Relaxed surfaces of Ni4GeB (C2/c)

Miller indices refer to the conventional cell with roughly a = 6.5 Å, b = 9.8 Å, c = 4.2 Å, beta = 109.4°. A slab's termination, or an adsorbate's site, needn't be the most stable one. Unless it was free, the lattice is the bulk crystal's, which may come from another functional.

A (010) slab (4 B, 4 Ge and 16 Ni atoms), relaxed in RPBE:
24
Lattice="4.2791 0 0 -2.0808 6.2114 0 0 0 22.2315" pbc="T T F"
Ni -0.007 0.68 7.077
Ni 0.065 5.532 7.077
Ge 0.029 3.106 7.253
Ni 2.133 1.754 7.895
Ni 2.205 4.458 7.895
B 1.07 0 8.645
B 3.209 0 8.675
Ni 0.002 1.781 9.485
Ni 0.056 4.43 9.485
Ge 2.169 3.106 9.905
Ni 2.119 0.675 10.322
Ni 2.219 5.536 10.322
Ni 3.259 2.431 11.91
Ni 1.078 3.781 11.91
Ge 3.209 0 12.327
Ni 1.097 1.324 12.746
Ni -1.038 4.887 12.746
B 0.029 3.106 13.586
B 2.169 3.106 13.556
Ni 3.245 1.352 14.336
Ni 1.093 4.859 14.336
Ge 1.07 0 14.978
Ni 1.106 2.426 15.154
Ni -1.047 3.785 15.154

A (010) slab with Cl added as an adsorbate (8 B, 1 Cl, 8 Ge and 32 Ni atoms), relaxed in RPBE with the first 24 atoms held:
49
Lattice="2.1983 6.2114 0 -8.5582 0 0 0 0 22.2315" pbc="T T F"
Ni -4.286 0.68 5.827
Ni -0.007 0.68 5.827
Ni -4.214 5.532 5.827
Ni 0.065 5.532 5.827
Ge -4.25 3.106 6.003
Ge 0.029 3.106 6.003
Ni -6.425 1.754 6.645
Ni -2.146 1.754 6.645
Ni -6.354 4.458 6.645
Ni -2.074 4.458 6.645
B -7.488 0 7.395
B -5.349 0 7.425
B -3.209 0 7.395
B -1.07 0 7.425
Ni -4.277 1.781 8.235
Ni 0.002 1.781 8.235
Ni -4.223 4.43 8.235
Ni 0.056 4.43 8.235
Ge -6.389 3.106 8.655
Ge -2.11 3.106 8.655
Ni -6.439 0.675 9.072
Ni -2.16 0.675 9.072
Ni -6.339 5.536 9.072
Ni -2.06 5.536 9.072
Ni -5.301 2.421 10.656
Ni -1.014 2.431 10.66
Ni -3.207 3.78 10.66
Ni 1.08 3.79 10.656
Ge -1.064 0.012 11.065
Ge -3.156 6.199 11.065
Ni -3.171 1.327 11.489
Ni -1.05 4.885 11.489
Ni -7.446 1.35 11.557
Ni -5.332 4.862 11.557
B -6.389 3.106 12.307
B -4.266 3.112 12.344
B -2.11 3.106 12.302
B 0.046 3.099 12.344
Ni -5.297 1.336 13.036
Ni 1.076 4.876 13.036
Ni -1.015 1.355 13.087
Ni -3.206 4.856 13.087
Ge -7.488 0 13.717
Ge -3.209 0 13.722
Ni -3.16 2.418 13.89
Ni -1.061 3.794 13.89
Ni -7.437 2.411 13.981
Ni -5.342 3.8 13.981
Cl -6.389 3.106 15.863
